Relaxed structures: BaTiO3/LaScO3 on BaTiO3(001)

Each layer is strained to the substrate's lattice, and an alloy is one ordered cell. In a superlattice, the layers' middles were held while the interfaces relaxed.

Bulk LaScO3, strained in its (001) plane, started from a⁻a⁻c⁻ tilts (LaScO3), relaxed in r2SCAN:
{"group": "Imma", "cell": {"a": 5.649, "b": 8.218, "c": 5.649}, "sites": [["La", "4e", 0, 0.25, 0.0167], ["O", "4e", 0, 0.25, 0.6037], ["O", "8g", 0.25, 0.0606, 0.25], ["Sc", "4b", 0, 0, 0.5]]}
